Relaxed structures from a DFT study of interstitial F at the threading mixed (a+c) dislocation in GaN (P63mc)

They can include metastable forms and reference structures, such as a clean host or a free molecule. Learned potentials proposed many of the starting structures, and made any amorphous part.

The defect in the dipole's cell (FGa336N336, net moment 1 μB), relaxed in r2SCAN:
673
Lattice="19.2073 -19.3712 2.4399 18.9034 19.3712 -3.2153 0 0 10.3674" pbc="T T T"
N 21.729 9.215 -1.768
N 17.004 11.974 -1.802
N 23.36 11.997 -1.781
N 20.204 11.977 -1.725
N 15.625 14.823 -1.698
N 18.803 14.756 -1.606
N 21.961 14.762 -1.609
Ga 28.049 7.456 -1.528
Ga 13.735 10.086 -1.491
Ga 15.319 7.262 -1.353
Ga 26.463 10.168 -1.378
N 20.651 17.538 -1.396
N 17.477 17.567 -1.383
Ga 26.619 4.729 -1.162
Ga 24.921 7.431 -1.216
Ga 16.928 10.098 -1.229
Ga 23.317 10.161 -1.174
Ga 15.412 12.928 -1.217
Ga 24.958 12.919 -1.177
Ga 18.563 7.341 -1.127
Ga 21.767 7.39 -1.087
Ga 20.139 10.127 -1.125
Ga 18.62 12.889 -1.075
Ga 21.804 12.907 -1.064
Ga 23.505 4.659 -0.964
Ga 28.582 2.106 -0.855
Ga 20.335 4.613 -0.924
Ga 17.263 15.688 -0.92
Ga 20.413 15.673 -0.897
Ga 25.428 1.945 -0.753
Ga 22.282 1.875 -0.669
Ga 19.106 18.454 -0.673
Ga 35.334 0.964 -0.613
Ga 32.201 1.248 -0.626
Ga 19.13 1.825 -0.643
N 32.575 4.785 -0.393
N 7.087 4.647 -0.269
Ga 12.85 0.539 -0.127
Ga 34.169 3.776 -0.123
N 10.362 4.578 -0.097
Ga 9.886 0.844 0.039
N 8.871 7.402 -0.049
Ga 3.576 0.923 0.071
Ga 6.739 0.917 0.053
N 10.54 10.207 0.131
N 29.555 4.812 0.235
N 12.13 7.316 0.25
Ga 16.787 -3.798 0.301
Ga 5.45 3.701 0.275
Ga 8.66 3.668 0.344
N 13.736 4.397 0.426
N 27.986 7.48 0.412
Ga 7.216 6.475 0.463
N 13.76 10.133 0.483
F 32.093 -4.777 0.597
Ga 11.933 3.573 0.572
N 15.346 7.261 0.62
N 26.416 10.19 0.566
N 12.208 -4.769 0.719
Ga 31.188 4.092 0.685
Ga 10.434 6.413 0.661
N 24.896 7.427 0.73
N 16.942 10.104 0.736
N 15.421 12.942 0.749
Ga 15.403 -6.587 0.82
N 26.59 4.704 0.78
N 18.577 7.323 0.836
N 20.133 10.132 0.831
N 23.291 10.171 0.776
N 24.911 12.952 0.771
N 10.653 -7.433 0.876
Ga 31.385 -6.586 0.923
N 17.129 4.497 0.928
Ga 29.612 6.614 0.861
N 21.765 7.378 0.866
Ga 12.098 9.193 0.911
N 18.607 12.91 0.884
N 21.773 12.931 0.889
N 33.504 -1.667 1.049
N 20.358 4.582 1.035
N 23.514 4.634 0.986
Ga 13.684 6.28 1.045
Ga 28.029 9.28 1.048
N 17.222 15.717 1.041
N 28.636 2.029 1.095
N 20.371 15.707 1.059
N 7.565 -7.382 1.234
Ga 13.85 -4.059 1.177
N 25.463 1.901 1.205
Ga 15.309 9.143 1.238
Ga 13.76 11.99 1.185
Ga 12.285 -6.581 1.325
N 9.237 -4.662 1.267
N 30.27 -0.485 1.34
N 35.368 1.028 1.347
N 32.244 1.305 1.313
N 16.003 1.641 1.343
N 19.156 1.781 1.316
N 22.312 1.842 1.287
Ga 26.508 6.543 1.291
Ga 24.892 9.254 1.336
N 19.065 18.493 1.281
Ga 28.194 3.854 1.364
Ga 16.967 6.386 1.419
Ga 18.536 9.186 1.432
Ga 16.981 11.956 1.415
Ga 10.703 -9.236 1.487
N 6.181 -4.604 1.506
Ga 33.442 -3.492 1.528
N 27.283 -0.791 1.488
Ga 20.201 6.447 1.549
Ga 23.377 6.487 1.505
Ga 21.735 9.224 1.464
Ga 20.19 11.97 1.503
Ga 23.362 11.993 1.453
N 11.205 -1.982 1.562
N 21.057 -0.96 1.623
N 24.2 -0.91 1.56
Ga 15.59 3.513 1.578
Ga 25.128 3.754 1.643
Ga 18.774 14.737 1.63
Ga 21.941 14.747 1.624
Ga 15.594 14.761 1.565
N 8.068 -1.844 1.691
N 14.758 -1.363 1.694
N 17.89 -1.055 1.702
Ga 18.806 3.65 1.733
Ga 21.992 3.703 1.744
Ga 9.177 -6.501 1.776
Ga 10.84 -3.82 1.847
N 29.366 -3.474 1.764
N 4.911 -1.827 1.778
Ga 35.165 -0.84 1.793
N 12.831 0.573 1.802
N 34.144 3.855 1.811
Ga 17.459 17.533 1.842
Ga 20.626 17.516 1.833
N 23.008 -3.705 1.892
N 26.201 -3.652 1.885
Ga 32.062 -0.65 1.883
Ga 27.122 1.086 1.912
N 19.861 -3.748 1.991
N 3.604 0.947 2.026
N 6.765 0.945 2.007
N 9.901 0.888 1.99
Ga 20.792 0.914 2.046
Ga 23.948 0.964 1.99
Ga 30.362 1.487 1.968
N 23.076 -14.721 2.132
N 24.823 -6.455 2.127
Ga 7.784 -3.704 2.14
Ga 17.66 0.832 2.088
Ga 33.843 1.999 2.125
N 19.904 -14.723 2.197
N 23.276 -9.222 2.246
N 21.625 -6.487 2.16
N 16.767 -3.881 2.237
Ga 28.946 -1.543 2.161
Ga 14.652 0.579 2.243
N 5.478 3.725 2.233
N 21.636 -11.979 2.267
N 24.836 -11.962 2.254
N 20.098 -9.248 2.345
N 26.499 -9.191 2.314
N 28.084 -6.4 2.274
Ga 4.659 -3.687 2.274
N 30.621 -3.402 2.318
Ga 22.688 -1.833 2.33
Ga 25.831 -1.77 2.283
N 8.692 3.705 2.307
N 16.786 -14.662 2.383
N 18.48 -11.971 2.426
N 18.476 -6.539 2.353
Ga 19.539 -1.882 2.41
Ga 12.88 -1.398 2.402
Ga 9.713 -0.999 2.39
N 7.241 6.496 2.423
Ga 19.613 -18.452 2.55
Ga 16.384 -2.036 2.518
Ga 3.365 -0.919 2.514
Ga 6.533 -0.925 2.465
N 11.965 3.602 2.529
N 31.067 3.763 2.498
N 16.944 -9.257 2.607
Ga 24.643 -4.575 2.6
Ga 27.871 -4.492 2.647
N 10.469 6.436 2.627
Ga 21.481 -15.682 2.735
N 15.343 -11.936 2.741
Ga 21.478 -4.621 2.653
Ga 11.566 1.703 2.721
Ga 8.391 1.823 2.737
Ga 5.221 1.856 2.726
Ga 18.34 -15.68 2.844
Ga 23.243 -7.365 2.814
N 15.345 -6.559 2.759
N 31.416 -6.393 2.836
Ga 18.383 -4.684 2.836
Ga 2.054 1.85 2.752
N 29.551 6.547 2.798
Ga 20.068 -12.919 2.94
Ga 23.229 -12.903 2.855
Ga 21.703 -10.151 2.927
Ga 24.882 -10.116 2.904
Ga 20.092 -7.41 2.93
Ga 26.454 -7.313 2.866
Ga 32.675 4.681 2.853
N 12.126 9.199 2.883
N 13.795 -9.238 2.999
N 13.731 -3.775 2.995
Ga 7.106 4.621 2.953
N 13.74 6.297 3.023
N 27.979 9.25 2.988
Ga 18.558 -10.165 3.107
Ga 28.091 -10.108 3.051
Ga 10.364 4.536 3.116
Ga 16.943 -12.89 3.171
N 12.212 -11.89 3.183
Ga 16.973 -7.441 3.22
Ga 29.696 -7.279 3.2
N 26.453 6.497 3.234
Ga 8.857 7.389 3.168
N 15.327 9.161 3.207
N 13.747 12.049 3.151
N 12.223 -6.523 3.265
Ga 15.319 -4.722 3.316
N 28.098 3.751 3.304
N 24.863 9.238 3.282
Ga 10.5 10.206 3.346
Ga 15.421 -10.144 3.436
N 10.646 -9.202 3.429
N 33.318 -3.559 3.407
N 16.989 6.375 3.383
N 18.544 9.189 3.392
N 21.726 9.216 3.416
N 16.986 11.983 3.382
N 23.356 11.998 3.403
N 15.538 3.521 3.52
Ga 29.7 4.75 3.48
N 20.189 6.427 3.505
N 23.344 6.455 3.455
Ga 12.086 7.298 3.459
N 20.195 11.982 3.46
N 15.522 14.824 3.519
Ga 13.838 -12.801 3.581
Ga 31.598 -4.51 3.562
N 25.066 3.696 3.588
N 18.763 14.764 3.589
N 21.947 14.764 3.578
Ga 13.847 -7.444 3.66
N 9.116 -6.458 3.72
N 35.131 -0.822 3.746
N 18.767 3.621 3.691
N 21.944 3.661 3.697
Ga 13.765 4.416 3.658
Ga 28.049 7.454 3.656
Ga 13.698 10.146 3.695
N 10.743 -3.735 3.782
N 32.097 -0.609 3.814
Ga 15.309 7.28 3.83
Ga 26.462 10.167 3.806
N 20.644 17.537 3.789
N 17.463 17.563 3.8
Ga 12.275 -10.104 3.856
N 23.889 0.908 3.945
N 27.07 1.001 3.868
N 30.289 1.34 3.904
Ga 12.358 -4.725 3.965
N 17.612 0.79 4.037
N 20.739 0.864 3.999
Ga 26.621 4.723 4.023
Ga 24.921 7.429 3.968
Ga 16.918 10.107 3.955
Ga 23.315 10.161 4.01
Ga 15.378 12.929 3.97
Ga 24.956 12.919 4.007
Ga 10.719 -7.413 4.12
N 7.716 -3.653 4.086
N 28.932 -1.745 4.116
N 33.844 2.077 4.076
Ga 17.086 4.55 4.141
Ga 18.56 7.344 4.057
Ga 21.766 7.389 4.097
Ga 20.135 10.13 4.059
Ga 18.605 12.893 4.11
Ga 21.798 12.908 4.12
N 4.605 -3.647 4.224
N 25.794 -1.836 4.232
N 14.614 0.551 4.176
Ga 23.508 4.655 4.219
N 22.638 -1.887 4.283
Ga 33.495 -1.742 4.305
N 12.825 -1.324 4.337
N 9.653 -0.946 4.349
Ga 28.593 2.089 4.333
Ga 20.335 4.613 4.26
Ga 17.185 15.691 4.266
Ga 20.389 15.673 4.288
N 19.487 -1.938 4.364
N 6.475 -0.878 4.42
Ga 25.441 1.929 4.432
N 19.641 -18.421 4.506
Ga 7.591 -7.383 4.476
Ga 9.267 -4.688 4.511
N 16.381 -2.115 4.468
N 3.315 -0.877 4.468
Ga 32.2 1.236 4.549
Ga 19.132 1.825 4.541
Ga 22.288 1.872 4.515
Ga 19.093 18.449 4.511
N 21.425 -4.665 4.603
N 24.614 -4.619 4.555
N 27.898 -4.55 4.604
Ga 30.298 -0.539 4.599
Ga 35.344 0.97 4.578
Ga 15.982 1.715 4.566
N 21.502 -15.659 4.689
Ga 6.175 -4.62 4.743
Ga 27.322 -0.788 4.726
N 11.503 1.789 4.678
N 2.007 1.89 4.706
N 5.177 1.897 4.681
N 8.352 1.873 4.693
N 18.349 -15.645 4.793
N 23.241 -12.887 4.809
N 23.22 -7.385 4.77
N 26.455 -7.333 4.832
N 18.304 -4.744 4.78
Ga 11.153 -2.07 4.796
Ga 24.19 -0.877 4.794
N 32.573 4.784 4.789
N 20.062 -12.902 4.889
N 21.689 -10.15 4.878
N 24.89 -10.115 4.862
N 20.045 -7.432 4.877
Ga 8.037 -1.879 4.918
Ga 14.732 -1.283 4.932
Ga 17.872 -0.994 4.925
Ga 21.039 -0.922 4.851
N 7.088 4.649 4.915
N 28.122 -10.102 5.017
Ga 4.884 -1.849 5.008
N 16.915 -12.867 5.113
N 18.522 -10.165 5.052
Ga 22.989 -3.672 5.118
Ga 26.186 -3.619 5.096
Ga 12.851 0.54 5.056
Ga 34.168 3.775 5.058
N 10.363 4.58 5.088
N 8.872 7.407 5.136
N 16.903 -7.473 5.163
N 29.739 -7.275 5.164
Ga 19.85 -3.709 5.223
Ga 9.887 0.845 5.223
Ga 6.741 0.917 5.237
Ga 18.102 -17.505 5.262
N 15.2 -4.814 5.253
Ga 29.427 -3.511 5.271
Ga 3.579 0.924 5.255
N 10.539 10.226 5.321
Ga 19.957 -14.755 5.432
Ga 23.112 -14.747 5.361
N 15.364 -10.162 5.377
Ga 21.622 -6.46 5.392
Ga 24.801 -6.422 5.355
N 29.554 4.812 5.417
N 12.129 7.324 5.434
N 13.77 -12.845 5.52
Ga 21.666 -11.988 5.5
Ga 24.845 -11.969 5.48
Ga 23.28 -9.21 5.475
Ga 26.481 -9.179 5.535
Ga 28.032 -6.364 5.5
N 31.402 -4.404 5.472
Ga 16.789 -3.798 5.484
Ga 5.451 3.701 5.458
Ga 8.661 3.669 5.528
Ga 16.858 -14.714 5.623
Ga 20.123 -9.239 5.582
N 13.771 -7.479 5.599
Ga 18.497 -6.51 5.594
N 13.734 4.402 5.609
Ga 7.217 6.478 5.646
N 27.985 7.481 5.596
Ga 18.53 -11.99 5.665
N 13.741 10.168 5.664
N 26.415 10.191 5.75
N 12.211 -10.134 5.795
Ga 16.99 -9.268 5.848
Ga 11.934 3.575 5.755
Ga 10.434 6.417 5.843
N 15.34 7.274 5.801
N 12.208 -4.769 5.902
Ga 31.189 4.094 5.873
N 24.895 7.428 5.913
N 16.935 10.116 5.919
N 15.402 12.956 5.936
Ga 15.406 -11.975 5.983
Ga 15.403 -6.587 6.004
Ga 31.314 -6.278 6.035
N 26.59 4.706 5.963
Ga 29.612 6.615 6.045
N 18.574 7.328 6.019
N 21.763 7.381 6.05
N 20.129 10.136 6.015
N 23.289 10.173 5.959
N 24.908 12.952 5.955
N 10.652 -7.434 6.06
N 17.126 4.502 6.11
Ga 12.094 9.204 6.091
N 18.595 12.914 6.068
N 21.768 12.932 6.073
Ga 13.852 -9.269 6.243
N 20.357 4.584 6.218
N 23.512 4.637 6.169
Ga 13.683 6.285 6.228
Ga 28.028 9.281 6.232
N 17.157 15.721 6.221
N 20.348 15.706 6.242
N 33.476 -1.703 6.26
N 28.635 2.03 6.281
Ga 13.723 12.044 6.33
Ga 12.28 -11.932 6.427
N 7.563 -7.383 6.418
Ga 13.85 -4.06 6.36
N 25.459 1.906 6.386
Ga 15.3 9.16 6.412
Ga 12.285 -6.582 6.509
N 9.235 -4.662 6.45
Ga 33.091 -3.592 6.549
N 30.273 -0.511 6.524
N 35.358 1.011 6.537
N 32.237 1.325 6.489
N 16.002 1.642 6.527
N 19.155 1.783 6.498
N 22.31 1.844 6.47
Ga 28.194 3.855 6.547
Ga 26.507 6.544 6.474
Ga 24.891 9.256 6.519
N 19.05 18.49 6.465
Ga 16.964 6.392 6.6
Ga 18.53 9.192 6.614
Ga 21.732 9.227 6.647
Ga 16.965 11.97 6.6
Ga 23.359 11.995 6.637
Ga 10.702 -9.237 6.671
N 6.176 -4.603 6.69
N 11.204 -1.982 6.745
N 24.194 -0.906 6.745
N 27.285 -0.781 6.663
Ga 20.198 6.45 6.732
Ga 23.376 6.489 6.688
Ga 20.183 11.975 6.686
Ga 15.476 14.793 6.69
N 21.054 -0.958 6.806
Ga 15.59 3.515 6.762
Ga 25.126 3.756 6.824
Ga 18.735 14.743 6.801
Ga 21.928 14.749 6.805
N 8.066 -1.845 6.875
N 14.758 -1.363 6.878
N 17.888 -1.053 6.886
Ga 18.805 3.653 6.916
Ga 21.991 3.705 6.926
Ga 9.176 -6.501 6.96
Ga 10.839 -3.821 7.031
N 26.139 -3.656 7.047
N 4.908 -1.828 6.963
Ga 35.137 -0.872 6.978
N 12.83 0.572 6.986
N 34.145 3.858 6.993
Ga 17.436 17.532 7.022
Ga 20.615 17.515 7.015
N 22.988 -3.704 7.072
N 29.234 -3.427 7.123
Ga 32.081 -0.6 7.054
Ga 27.114 1.081 7.087
Ga 30.347 1.473 7.145
N 18.054 -17.46 7.216
N 19.854 -3.747 7.173
N 3.602 0.946 7.21
N 6.764 0.945 7.191
N 9.9 0.887 7.174
Ga 20.79 0.916 7.229
Ga 23.945 0.966 7.172
N 23.077 -14.721 7.316
N 21.621 -6.488 7.344
N 24.813 -6.457 7.315
Ga 7.78 -3.704 7.324
Ga 17.659 0.833 7.271
Ga 33.843 2.004 7.308
N 19.906 -14.722 7.381
N 24.836 -11.962 7.438
N 23.274 -9.225 7.429
N 16.764 -3.88 7.42
Ga 28.938 -1.585 7.367
Ga 14.652 0.579 7.427
N 5.477 3.725 7.416
N 21.636 -11.98 7.451
N 20.097 -9.249 7.529
N 26.495 -9.19 7.497
N 18.474 -6.539 7.537
N 28.061 -6.39 7.467
Ga 4.651 -3.687 7.458
Ga 22.683 -1.833 7.511
Ga 25.831 -1.771 7.451
N 8.691 3.704 7.49
N 16.786 -14.662 7.566
N 18.479 -11.971 7.61
Ga 19.536 -1.882 7.593
Ga 12.879 -1.399 7.585
Ga 9.712 -0.999 7.574
Ga 6.531 -0.926 7.649
N 7.241 6.496 7.606
Ga 19.618 -18.451 7.735
Ga 16.383 -2.035 7.701
Ga 3.359 -0.92 7.698
N 11.965 3.6 7.713
N 31.07 3.778 7.684
N 16.943 -9.257 7.79
Ga 21.467 -4.621 7.836
Ga 24.614 -4.576 7.782
Ga 27.813 -4.467 7.815
N 10.469 6.433 7.81
Ga 21.482 -15.681 7.919
N 15.342 -11.936 7.925
N 15.344 -6.559 7.943
Ga 11.566 1.702 7.904
Ga 2.051 1.848 7.936
Ga 8.39 1.822 7.92
Ga 5.219 1.855 7.91
Ga 18.341 -15.678 8.029
Ga 23.23 -12.903 8.039
Ga 23.238 -7.368 7.999
N 31.377 -6.26 8.025
Ga 18.379 -4.685 8.02
Ga 32.678 4.686 8.038
N 29.551 6.552 7.982
Ga 20.068 -12.919 8.124
Ga 21.702 -10.152 8.111
Ga 24.881 -10.117 8.088
Ga 20.089 -7.411 8.114
Ga 26.448 -7.312 8.054
Ga 7.105 4.62 8.136
N 12.132 9.189 8.067
Ga 28.093 -10.099 8.229
N 13.794 -9.238 8.183
N 13.729 -3.774 8.178
N 13.742 6.291 8.206
N 27.98 9.252 8.172
Ga 18.557 -10.165 8.291
Ga 29.707 -7.243 8.346
Ga 10.364 4.533 8.299
N 13.818 11.964 8.307
Ga 16.943 -12.89 8.355
N 12.212 -11.89 8.367
Ga 16.971 -7.441 8.404
N 12.222 -6.523 8.449
N 26.453 6.501 8.417
Ga 8.856 7.385 8.351
N 15.353 9.132 8.384
Ga 15.317 -4.721 8.5
N 28.097 3.764 8.485
N 24.864 9.239 8.465
Ga 10.494 10.181 8.527
Ga 15.42 -10.144 8.62
N 10.646 -9.202 8.612
N 33.084 -3.581 8.55
N 16.996 6.366 8.566
N 23.344 6.458 8.638
Ga 12.086 7.287 8.643
N 18.551 9.185 8.575
N 15.539 3.519 8.705
Ga 29.701 4.756 8.663
N 20.191 6.425 8.688
Ga 13.837 -12.802 8.764
Ga 13.846 -7.444 8.843
Ga 31.263 -4.365 8.803
N 25.061 3.706 8.77
Ga 13.764 4.411 8.841
N 9.115 -6.458 8.903
N 35.1 -0.836 8.93
N 18.768 3.619 8.874
N 21.943 3.663 8.88
Ga 12.274 -10.104 9.04
N 10.742 -3.735 8.966
N 32.071 -0.588 8.992
N 27.049 1.032 9.047
Ga 12.357 -4.724 9.149
N 23.882 0.915 9.128
N 30.288 1.376 9.085
N 17.61 0.79 9.22
N 20.735 0.865 9.182
Ga 10.718 -7.413 9.304
N 7.712 -3.654 9.27
N 28.865 -1.61 9.313
N 33.842 2.081 9.258
Ga 17.089 4.546 9.325
N 4.597 -3.647 9.408
N 25.771 -1.824 9.41
Ga 33.441 -1.759 9.45
N 14.613 0.55 9.359
N 19.482 -1.938 9.548
N 22.626 -1.886 9.466
N 12.823 -1.324 9.521
N 9.652 -0.946 9.533
N 6.472 -0.878 9.604
N 19.637 -18.425 9.691
Ga 7.59 -7.382 9.659
Ga 9.265 -4.688 9.694
N 24.584 -4.615 9.743
N 16.379 -2.115 9.651
N 3.308 -0.879 9.652
N 21.414 -4.666 9.787
N 27.781 -4.525 9.796
Ga 30.278 -0.482 9.787
Ga 15.981 1.715 9.75
N 21.501 -15.66 9.872
Ga 6.17 -4.619 9.926
Ga 27.265 -0.736 9.908
N 11.502 1.788 9.862
N 2.003 1.888 9.889
N 5.175 1.896 9.865
N 8.35 1.872 9.877
N 18.347 -15.649 9.978
N 23.241 -12.887 9.993
N 24.892 -10.114 10.047
N 23.22 -7.386 9.954
N 26.465 -7.33 10.02
N 18.3 -4.744 9.964
Ga 29.354 -3.404 10.046
Ga 11.152 -2.07 9.979
Ga 21.032 -0.92 10.035
Ga 24.173 -0.871 9.973
N 20.062 -12.904 10.073
N 21.689 -10.151 10.062
N 20.044 -7.433 10.061
Ga 8.035 -1.879 10.102
Ga 14.73 -1.283 10.116
Ga 17.869 -0.993 10.109
N 18.523 -10.165 10.236
N 28.121 -10.103 10.197
Ga 4.879 -1.849 10.191
N 16.916 -12.867 10.296
N 16.903 -7.473 10.347
N 29.767 -7.266 10.343
Ga 22.972 -3.669 10.304
Ga 26.139 -3.604 10.287
Ga 18.094 -17.513 10.444
N 15.198 -4.814 10.437
Ga 19.843 -3.708 10.408
Ga 23.111 -14.747 10.545
Ga 24.802 -6.42 10.535
Ga 19.956 -14.758 10.615
N 15.365 -10.16 10.56
Ga 21.622 -6.46 10.575
N 13.772 -12.84 10.704
Ga 21.666 -11.989 10.684
Ga 24.845 -11.969 10.663
Ga 23.28 -9.211 10.659
Ga 26.482 -9.175 10.719
Ga 28.035 -6.328 10.673
Ga 16.859 -14.714 10.806
Ga 18.531 -11.99 10.848
Ga 20.124 -9.239 10.766
N 13.771 -7.479 10.783
Ga 18.497 -6.51 10.777
N 12.212 -10.132 10.979
Ga 16.991 -9.268 11.032
Ga 15.409 -11.973 11.166
Ga 13.852 -9.269 11.427
Ga 12.281 -11.93 11.61
N 18.048 -17.464 12.398
